Relaxed structures from a DFT study of interstitial H in GeSi3 (P-4m2)

They can include metastable forms and reference structures, such as a clean host or a free molecule. Learned potentials proposed many of the starting structures, and made any amorphous part.

A periodic cell (Ge12HSi36, charge -1), relaxed in r2SCAN:
49
Lattice="-3.8855 -7.7711 -5.4926 3.8855 -7.7711 5.4926 -7.7711 3.8855 5.4926" pbc="T T T"
Si -5.68 -5.855 -2.829
Si -1.947 -9.722 -2.744
Si -1.971 -11.659 -1.406
Si -5.818 -7.76 -1.422
Si -1.945 -7.795 -1.374
Si -5.822 -3.94 -1.428
Si -1.934 -3.908 -1.379
Ge -0.039 -11.6 -0.007
Ge -7.754 -7.786 0.012
Ge -3.896 -7.792 0.019
Ge 0.001 -7.785 0.024
Ge -7.761 -3.904 0.007
Ge -3.89 -3.899 0.006
Ge 0.013 -3.913 0.023
Ge -0.03 -0.11 -0.018
Si 0.308 -13.626 1.175
Si -3.901 -9.731 1.423
Si -0.015 -9.714 1.426
Si 0.001 -5.85 1.415
Si -7.763 -5.842 1.409
Si -3.884 -5.841 1.405
Si -7.759 -1.968 1.42
Si -3.874 -1.964 1.416
Si -0.014 -1.988 1.421
Si 1.943 -9.751 2.75
Si -5.837 -9.735 2.788
Si -1.954 -9.731 2.779
Si -5.818 -5.846 2.761
Si -1.946 -5.848 2.765
Si 1.944 -5.847 2.765
Si -9.665 -1.968 2.803
Si -5.814 -1.961 2.76
Si -1.943 -1.966 2.781
Si -5.832 -11.689 4.11
Si -5.844 -7.788 4.116
Si -1.962 -7.789 4.116
Si 1.923 -7.816 4.083
Si -5.828 -3.904 4.097
Si -1.956 -3.91 4.117
Si -5.814 -0.02 4.098
Ge -3.905 -7.785 5.524
Ge -0.004 -7.788 5.508
Ge -3.898 -3.912 5.524
Ge -0.011 -3.912 5.523
H -6.161 -9.728 5.649
Si -3.869 -5.854 6.915
Si 0.06 -5.857 6.92
Si -3.88 -1.956 6.909
Si -1.901 -5.853 8.247

A periodic cell (Ge12HSi36, atomic moments summing to 0.5 μB), relaxed in r2SCAN:
49
Lattice="-3.8855 -7.7711 -5.4926 3.8855 -7.7711 5.4926 -7.7711 3.8855 5.4926" pbc="T T T"
Si -5.785 -5.776 -2.749
Si -1.915 -11.661 -1.431
Si -1.912 -7.788 -1.421
Si -5.789 -7.735 -1.425
Si -1.907 -3.89 -1.427
Si -5.786 -3.827 -1.408
Ge -3.847 -11.669 -0.019
Ge -3.851 -7.79 -0.018
Ge -7.739 -3.937 -0.025
Ge -3.843 -3.893 -0.013
Si 0.051 -5.836 1.349
Si 0.03 -13.601 1.384
Si -3.847 -9.714 1.401
Si 0.017 -9.695 1.409
Si -7.734 -5.877 1.373
Si -3.854 -5.842 1.365
Si -7.763 -2.012 1.388
Si -3.842 -1.966 1.398
Si 0.039 -1.947 1.372
Si -5.81 -9.742 2.717
Si -9.677 -5.837 2.719
Si -5.791 -5.849 2.719
Si -1.891 -5.753 2.657
Si -9.694 -1.96 2.742
Si -5.804 -1.961 2.719
Si -1.897 -1.896 2.725
Si -1.917 -9.636 2.773
Si -1.891 -3.842 4.046
Si -5.795 -11.681 4.056
Si -5.837 -7.796 4.057
Si 1.987 -7.781 4.065
Si -5.788 -3.907 4.053
Si -5.794 -0.014 4.057
Si -1.923 -7.483 4.275
H -1.97 -6.168 5.164
Ge -3.837 -3.942 5.446
Ge -7.728 -11.663 5.468
Ge -3.948 -7.853 5.506
Ge -7.764 -7.769 5.486
Ge 0.096 -7.799 5.512
Ge -7.727 -3.9 5.459
Ge -7.732 0 5.459
Ge -3.851 -0.042 5.463
Si -3.861 -5.883 6.863
Si 0.055 -5.837 6.887
Si -3.855 -1.993 6.855
Si -1.909 -5.858 8.198
Si -5.792 -5.83 8.218
Si -5.793 -1.956 8.213

A periodic cell (Ge12HSi36, atomic moments summing to 0.3 μB), relaxed in r2SCAN:
49
Lattice="-3.8855 -7.7711 -5.4926 3.8855 -7.7711 5.4926 -7.7711 3.8855 5.4926" pbc="T T T"
Si -5.818 -5.841 -2.747
Si -1.909 -11.672 -1.401
Si -5.767 -7.788 -1.419
Si -1.903 -7.785 -1.412
Si -5.828 -3.902 -1.411
Si -1.975 -3.906 -1.413
Ge -3.857 -11.674 -0.005
Ge -3.841 -7.788 0.009
Ge -7.758 -3.924 -0.007
Ge -3.902 -3.903 0.001
Ge -0.074 -3.905 0.019
Ge -7.446 -7.771 0.252
Si 0.016 -13.623 1.4
Si -3.867 -9.738 1.4
Si 0.021 -9.729 1.4
Si -3.864 -5.84 1.404
Si 0.021 -5.844 1.406
Si -7.771 -1.973 1.377
Si -3.871 -1.957 1.387
Si 0.02 -1.959 1.401
Si -7.697 -5.783 1.486
Si -1.924 -9.73 2.743
Si -1.918 -5.843 2.748
Si -9.694 -1.961 2.744
Si -5.832 -1.998 2.697
Si -1.926 -1.961 2.741
Si -5.771 -9.749 2.799
Si -9.687 -5.85 2.756
Si -5.762 -5.816 2.811
Si -6.204 -0.011 3.81
Si -5.809 -11.699 4.104
Si -5.796 -7.785 4.106
Si -1.932 -7.787 4.076
Si 1.957 -7.789 4.081
Si -5.787 -3.866 4.116
Si -1.911 -3.897 4.078
H -4.954 0.036 4.862
Ge -7.74 -7.789 5.506
Ge -3.856 -7.786 5.503
Ge 0.013 -7.785 5.484
Ge -7.74 -3.899 5.498
Ge -3.846 -3.874 5.487
Ge -7.759 3.866 5.494
Si -3.887 -5.826 6.866
Si 0.015 -5.845 6.884
Si -3.82 -2.005 6.962
Si -5.809 -5.847 8.239
Si -1.952 -5.793 8.181
Si -5.805 -1.95 8.244

A periodic cell (Ge12HSi36, charge -1), relaxed in r2SCAN:
49
Lattice="-3.8855 -7.7711 -5.4926 3.8855 -7.7711 5.4926 -7.7711 3.8855 5.4926" pbc="T T T"
H -3.915 -8.044 -2.943
Si -5.83 -5.874 -2.73
Si -1.941 -5.833 -2.722
Si -1.927 -11.699 -1.383
Si -5.832 -7.82 -1.396
Si -1.955 -7.79 -1.405
Si -5.826 -3.926 -1.399
Si -1.905 -3.916 -1.368
Ge 0.009 -11.671 0.039
Ge -3.891 -7.8 0.014
Ge -0.029 -7.761 0.035
Ge -7.776 -3.911 0.015
Ge -3.877 -3.925 0.008
Ge -0.01 -3.752 0.113
Si 0.007 -13.626 1.424
Si -3.886 -9.732 1.411
Si 0.006 -9.722 1.41
Si -7.761 -5.861 1.413
Si -3.889 -5.86 1.419
Si -0.001 -5.796 1.379
Si -7.782 -1.962 1.412
Si -3.908 -1.994 1.416
Si 0.005 -1.661 1.616
Si -5.827 -9.724 2.746
Si -1.933 -5.868 2.749
Si 1.94 -9.76 2.772
Si -1.941 -9.749 2.762
Si -9.658 -5.867 2.8
Si 1.923 -5.853 2.756
Si -5.826 -5.841 2.772
Si -1.997 -2.008 2.793
Si -5.844 -1.947 2.769
Si -5.812 -11.676 4.057
Si -5.828 -7.792 4.101
Si -1.931 -7.806 4.096
Si 1.938 -7.796 4.076
Si -5.855 -3.894 4.113
Si -1.968 -3.944 4.102
Si -5.868 -0.02 4.138
Ge -7.752 -11.626 5.436
Ge -3.878 -7.792 5.509
Ge 0.01 -7.808 5.517
Ge -3.909 -3.921 5.524
Ge -0.007 -3.908 5.503
Ge -3.889 -0.018 5.504
Si -3.888 -5.854 6.918
Si 0 -5.858 6.902
Si -3.898 -1.963 6.905
Si -1.936 -5.873 8.256

A periodic cell (Ge12HSi36, charge +1), relaxed in HSE06:
49
Lattice="-3.8855 -7.7711 -5.4926 3.8855 -7.7711 5.4926 -7.7711 3.8855 5.4926" pbc="T T T"
H -2.838 -5.751 -3.547
Si -5.909 -5.829 -2.705
Si -1.991 -11.643 -1.445
Si -5.825 -7.787 -1.4
Si -5.828 -3.869 -1.4
Si -1.929 -7.829 -1.343
Si -1.922 -3.831 -1.342
Ge -7.762 -7.773 0.011
Ge -3.896 -7.764 0.019
Ge -7.77 -3.897 0.012
Ge -3.893 -3.893 0.018
Si -0.341 -13.599 1.16
Si -3.891 -9.717 1.396
Si -0.016 -9.729 1.411
Si -7.752 -5.835 1.403
Si -3.883 -5.83 1.413
Si -0.007 -5.831 1.408
Si -7.671 -1.942 1.383
Si -3.861 -1.941 1.396
Si -0.001 -1.931 1.409
Si -5.831 -9.711 2.74
Si -1.959 -9.707 2.749
Si -9.706 -5.817 2.723
Si -5.821 -5.83 2.759
Si -1.944 -5.827 2.756
Si -5.772 -1.946 2.769
Si -1.936 -1.949 2.751
Si -9.391 -1.944 2.977
Si -5.817 -11.647 4.079
Si -5.821 -7.782 4.085
Si -1.95 -7.77 4.089
Si 1.9 -7.778 4.053
Si -5.815 -3.893 4.096
Si -1.949 -3.888 4.091
Si -5.811 0.001 4.096
Ge -7.81 -7.712 5.417
Ge -3.887 -7.761 5.503
Ge -0.013 -7.773 5.496
Ge -7.739 -3.894 5.523
Ge -3.883 -3.885 5.501
Ge -0.014 -3.881 5.493
Ge -7.735 0.007 5.525
Si -3.886 -5.824 6.894
Si -0.04 -5.826 6.881
Si -3.886 -1.946 6.889
Si -5.833 -5.837 8.221
Si -5.832 -1.94 8.224
Si -1.958 -5.831 8.251
Ge -3.912 -3.943 10.916

A periodic cell (Ge12HSi36, net moment 1 μB), relaxed in HSE06:
49
Lattice="-3.8855 -7.7711 -5.4926 3.8855 -7.7711 5.4926 -7.7711 3.8855 5.4926" pbc="T T T"
H -2.896 -5.832 -3.455
Si -5.911 -5.827 -2.744
Si -1.981 -11.63 -1.456
Si -5.823 -7.768 -1.406
Si -5.831 -3.885 -1.405
Si -1.894 -7.807 -1.336
Si -1.893 -3.844 -1.333
Ge -0.054 -11.611 -0.069
Ge -7.768 -7.763 0.002
Ge -3.881 -7.764 0.003
Ge 0.032 -7.795 0.049
Ge -7.774 -3.885 0.004
Ge -3.881 -3.89 0.008
Ge 0.037 -3.856 0.051
Si -0.331 -13.605 1.153
Si -0.013 -9.754 1.416
Si -3.895 -9.712 1.395
Si -7.76 -5.824 1.4
Si -3.879 -5.828 1.405
Si 0 -5.826 1.399
Si -7.673 -1.94 1.391
Si -3.846 -1.942 1.396
Si 0.019 -1.9 1.418
Si 1.922 -9.752 2.729
Si -5.838 -9.711 2.74
Si -1.958 -9.717 2.749
Si -9.706 -5.788 2.736
Si 1.935 -5.827 2.735
Si -1.921 -1.937 2.749
Si -5.821 -5.826 2.752
Si -1.936 -5.828 2.754
Si -5.772 -1.938 2.753
Si -9.307 -1.936 3.034
Si 1.9 -7.796 4.032
Si -5.838 -11.648 4.081
Si -5.837 -7.777 4.086
Si -1.95 -7.774 4.087
Si -5.83 -3.883 4.091
Si -1.943 -3.883 4.087
Si -5.828 0.005 4.092
Ge 3.83 -7.818 5.418
Ge -3.894 -7.773 5.493
Ge -0.004 -7.774 5.489
Ge -3.888 -3.888 5.492
Ge -0.003 -3.881 5.49
Si -3.906 -5.831 6.888
Si -0.052 -5.829 6.881
Si -3.894 -1.942 6.881
Si -1.977 -5.825 8.243

A periodic cell (Ge12HSi36, charge -1), relaxed in HSE06:
49
Lattice="-3.8855 -7.7711 -5.4926 3.8855 -7.7711 5.4926 -7.7711 3.8855 5.4926" pbc="T T T"
Si -5.785 -5.834 -2.749
H -3.592 -7.763 -2.613
Si -2.234 -7.768 -1.641
Si -1.901 -11.683 -1.417
Si -5.781 -7.782 -1.414
Si -5.797 -3.89 -1.408
Si -1.898 -3.861 -1.43
Ge -0.168 -7.768 -0.118
Ge -3.852 -11.652 -0.008
Ge -11.628 -3.893 -0.001
Ge -7.752 -3.888 -0.008
Ge -3.842 -3.898 -0.01
Ge -3.902 -7.78 0.07
Si 0.02 -9.678 1.337
Si 0.026 -5.867 1.337
Si 0.044 -13.61 1.396
Si -3.864 -9.728 1.426
Si -7.734 -5.851 1.373
Si -3.862 -5.821 1.423
Si -3.845 -1.956 1.393
Si 0.04 -1.951 1.393
Si -7.722 -1.923 1.37
Si -5.82 -9.72 2.739
Si -1.895 -9.725 2.733
Si -9.671 -5.897 2.707
Si -5.81 -5.803 2.748
Si -1.889 -5.819 2.725
Si -5.794 -1.953 2.739
Si -1.897 -1.954 2.742
Si -9.659 -1.868 2.697
Si -5.815 -11.664 4.07
Si -5.812 -7.765 4.065
Si -1.903 -7.768 4.055
Si 1.973 -7.773 4.071
Si -5.878 -3.878 4.113
Si -1.921 -3.891 4.081
Si -5.81 -0.005 4.071
Ge -7.744 -7.777 5.493
Ge -3.85 -7.764 5.455
Ge 0.03 -7.778 5.486
Ge -3.891 -3.884 5.471
Ge -7.747 -0.003 5.483
Ge -3.854 -0.009 5.457
Si -3.869 -5.829 6.87
Si 0.039 -5.83 6.88
Si -3.877 -1.943 6.874
Si -5.821 -5.819 8.213
Si -1.917 -5.834 8.217
Si -5.823 -1.955 8.222

A periodic cell (Ge12HSi36, charge +1), relaxed in DD-RSH-CAM:
49
Lattice="-3.8855 -7.7711 -5.4926 3.8855 -7.7711 5.4926 -7.7711 3.8855 5.4926" pbc="T T T"
H -2.839 -5.75 -3.548
Si -5.909 -5.829 -2.703
Si -1.991 -11.644 -1.45
Si -5.825 -7.787 -1.405
Si -5.828 -3.868 -1.405
Si -1.93 -7.828 -1.349
Si -1.924 -3.831 -1.348
Ge -7.762 -7.773 0.011
Ge -3.896 -7.763 0.019
Ge -7.77 -3.898 0.012
Ge -3.894 -3.893 0.019
Si -0.341 -13.599 1.166
Si -3.891 -9.717 1.4
Si -0.017 -9.729 1.417
Si -7.751 -5.836 1.408
Si -3.884 -5.83 1.419
Si -0.007 -5.831 1.413
Si -7.672 -1.942 1.386
Si -3.861 -1.941 1.401
Si -0.001 -1.932 1.414
Si -5.831 -9.712 2.739
Si -1.959 -9.706 2.749
Si -9.705 -5.817 2.722
Si -5.822 -5.83 2.76
Si -1.944 -5.827 2.756
Si -5.772 -1.946 2.768
Si -1.936 -1.95 2.752
Si -9.394 -1.944 2.974
Si 1.901 -7.777 4.048
Si -5.816 -11.647 4.074
Si -5.82 -7.783 4.08
Si -1.95 -7.77 4.084
Si -5.815 -3.892 4.091
Si -1.949 -3.888 4.086
Si -5.811 0.001 4.09
Ge -7.809 -7.711 5.417
Ge -3.887 -7.76 5.503
Ge -0.013 -7.772 5.496
Ge -7.739 -3.894 5.523
Ge -3.883 -3.885 5.501
Ge -0.014 -3.881 5.493
Ge -7.735 0.006 5.525
Si -3.885 -5.823 6.899
Si -0.039 -5.827 6.887
Si -3.886 -1.946 6.894
Si -5.833 -5.837 8.221
Si -5.832 -1.94 8.224
Si -1.958 -5.83 8.252
Ge -3.911 -3.944 10.917

A periodic cell (Ge12HSi36, net moment 1 μB), relaxed in DD-RSH-CAM:
49
Lattice="-3.8855 -7.7711 -5.4926 3.8855 -7.7711 5.4926 -7.7711 3.8855 5.4926" pbc="T T T"
H -2.889 -5.832 -3.452
Si -5.908 -5.827 -2.739
Si -1.979 -11.631 -1.459
Si -5.823 -7.771 -1.412
Si -5.83 -3.882 -1.41
Si -1.9 -7.811 -1.343
Si -1.899 -3.841 -1.341
Ge -0.05 -11.61 -0.067
Ge -7.768 -7.764 0.001
Ge -3.883 -7.763 0.005
Ge 0.031 -7.792 0.046
Ge -7.774 -3.887 0.003
Ge -3.883 -3.891 0.01
Si -0.325 -13.605 1.164
Si -0.017 -9.751 1.42
Si -3.895 -9.711 1.399
Si -7.76 -5.826 1.404
Si -3.878 -5.829 1.413
Si 0 -5.826 1.404
Si -7.675 -1.94 1.391
Si -3.85 -1.942 1.401
Si 0.016 -1.903 1.422
Si -5.838 -9.711 2.738
Si 1.921 -9.749 2.726
Si -9.707 -5.791 2.734
Si 1.935 -5.827 2.735
Si -1.925 -1.94 2.748
Si -1.961 -9.715 2.75
Si -5.822 -5.826 2.753
Si -1.934 -5.827 2.756
Si -5.776 -1.937 2.755
Si -9.311 -1.936 3.032
Si 1.902 -7.794 4.028
Si -5.836 -11.647 4.074
Si -5.835 -7.778 4.079
Si -1.949 -7.773 4.083
Si -5.83 -3.883 4.085
Si -1.943 -3.883 4.083
Si -5.828 0.006 4.086
Ge 3.835 -7.819 5.419
Ge -3.894 -7.772 5.493
Ge -0.003 -7.773 5.49
Ge -3.888 -3.888 5.492
Ge -0.002 -3.882 5.491
Ge -7.736 0.026 5.54
Si -3.904 -5.83 6.894
Si -0.047 -5.828 6.886
Si -3.895 -1.942 6.885
Si -1.974 -5.825 8.243

A periodic cell (Ge12HSi36, charge -1), relaxed in DD-RSH-CAM:
49
Lattice="-3.8855 -7.7711 -5.4926 3.8855 -7.7711 5.4926 -7.7711 3.8855 5.4926" pbc="T T T"
Si -5.785 -5.834 -2.748
H -3.589 -7.762 -2.615
Si -2.234 -7.767 -1.643
Si -1.901 -11.683 -1.421
Si -5.78 -7.782 -1.42
Si -5.797 -3.89 -1.413
Si -1.898 -3.86 -1.435
Ge -0.173 -7.768 -0.12
Ge -3.852 -11.652 -0.008
Ge -11.628 -3.894 -0.001
Ge -7.752 -3.888 -0.009
Ge -3.841 -3.898 -0.01
Ge -3.903 -7.78 0.072
Si 0.019 -9.677 1.339
Si 0.026 -5.867 1.34
Si 0.044 -13.611 1.401
Si -3.863 -9.729 1.431
Si -7.735 -5.85 1.378
Si -3.861 -5.821 1.429
Si -3.845 -1.956 1.398
Si 0.04 -1.952 1.398
Si -7.722 -1.923 1.374
Si -5.821 -9.72 2.738
Si -1.894 -9.725 2.733
Si -9.671 -5.897 2.709
Si -5.81 -5.802 2.748
Si -1.888 -5.819 2.725
Si -5.794 -1.953 2.739
Si -1.896 -1.954 2.742
Si -9.658 -1.867 2.699
Si -1.902 -7.768 4.05
Si -5.816 -11.663 4.065
Si -5.811 -7.765 4.059
Si 1.973 -7.773 4.066
Si -5.881 -3.878 4.109
Si -1.922 -3.891 4.076
Si -5.809 -0.005 4.066
Ge -7.743 -7.778 5.494
Ge -3.85 -7.764 5.455
Ge 0.03 -7.778 5.486
Ge -3.893 -3.884 5.471
Ge -7.746 -0.003 5.483
Ge -3.853 -0.009 5.457
Si -3.87 -5.83 6.875
Si 0.039 -5.83 6.885
Si -3.878 -1.943 6.879
Si -5.822 -5.819 8.212
Si -1.917 -5.834 8.217
Si -5.824 -1.955 8.222

A periodic cell (Ge12HSi36, charge -1), relaxed in HSE06:
49
Lattice="-3.8855 -7.7711 -5.4926 3.8855 -7.7711 5.4926 -7.7711 3.8855 5.4926" pbc="T T T"
H -3.913 -8.02 -2.924
Si -5.833 -5.876 -2.733
Si -1.944 -5.836 -2.724
Si -1.926 -11.699 -1.383
Si -5.827 -7.82 -1.397
Si -1.956 -7.79 -1.404
Si -5.828 -3.929 -1.398
Si -1.902 -3.92 -1.365
Ge 0.007 -11.671 0.04
Ge -3.89 -7.803 0.015
Ge -0.029 -7.76 0.033
Ge -7.775 -3.912 0.017
Ge -3.878 -3.928 0.005
Ge -0.011 -3.743 0.118
Si 0.004 -13.63 1.422
Si -3.886 -9.735 1.411
Si 0.006 -9.721 1.408
Si -7.76 -5.864 1.41
Si -3.888 -5.862 1.418
Si -0.002 -5.794 1.374
Si -7.784 -1.961 1.41
Si -3.909 -1.993 1.412
Si 0.005 -1.645 1.626
Si -5.829 -9.725 2.746
Si -1.932 -5.868 2.748
Si -1.941 -9.752 2.762
Si 1.94 -9.763 2.772
Si -9.657 -5.865 2.799
Si 1.919 -5.854 2.754
Si -5.826 -5.84 2.77
Si -5.845 -1.951 2.768
Si -1.998 -2.006 2.791
Si -5.812 -11.677 4.06
Si -5.831 -7.791 4.101
Si -1.933 -7.807 4.096
Si 1.939 -7.798 4.075
Si -5.853 -3.896 4.116
Si -1.966 -3.944 4.103
Si -5.871 -0.026 4.141
Ge -7.755 -11.625 5.436
Ge -3.88 -7.79 5.507
Ge 0.01 -7.809 5.512
Ge -3.906 -3.921 5.524
Ge -0.006 -3.91 5.501
Ge -3.887 -0.02 5.499
Si -3.888 -5.854 6.918
Si -0.003 -5.859 6.899
Si -3.9 -1.962 6.904
Si -1.936 -5.876 8.259

A periodic cell (Ge12HSi36, charge -1), relaxed in DD-RSH-CAM:
49
Lattice="-3.8855 -7.7711 -5.4926 3.8855 -7.7711 5.4926 -7.7711 3.8855 5.4926" pbc="T T T"
H -3.915 -8.021 -2.923
Si -5.833 -5.876 -2.732
Si -1.943 -5.834 -2.723
Si -1.926 -11.701 -1.385
Si -5.826 -7.822 -1.402
Si -1.959 -7.79 -1.41
Si -5.829 -3.929 -1.401
Si -1.9 -3.919 -1.367
Ge 0.008 -11.672 0.041
Ge -3.891 -7.803 0.015
Ge -0.032 -7.758 0.032
Ge -7.776 -3.911 0.018
Ge -3.878 -3.928 0.005
Ge -0.009 -3.739 0.121
Si 0.004 -13.63 1.428
Si -3.886 -9.735 1.414
Si 0.005 -9.719 1.41
Si -7.759 -5.864 1.412
Si -3.889 -5.862 1.422
Si -0.003 -5.792 1.378
Si -7.783 -1.96 1.414
Si -3.91 -1.993 1.416
Si 0.005 -1.648 1.627
Si -5.828 -9.724 2.746
Si -1.932 -5.869 2.748
Si -1.94 -9.752 2.762
Si 1.938 -9.765 2.772
Si -9.656 -5.868 2.798
Si 1.919 -5.855 2.755
Si -5.826 -5.84 2.771
Si -5.845 -1.951 2.769
Si -1.998 -2.008 2.791
Si -5.811 -11.678 4.055
Si -5.831 -7.791 4.098
Si -1.932 -7.808 4.092
Si 1.939 -7.8 4.071
Si -5.853 -3.895 4.112
Si -1.966 -3.946 4.099
Si -5.87 -0.025 4.138
Ge -7.753 -11.625 5.435
Ge -3.88 -7.79 5.507
Ge 0.01 -7.809 5.513
Ge -3.906 -3.92 5.524
Ge -0.006 -3.91 5.501
Ge -3.885 -0.021 5.499
Si -3.888 -5.854 6.922
Si -0.003 -5.859 6.902
Si -3.9 -1.962 6.908
Si -1.936 -5.877 8.259
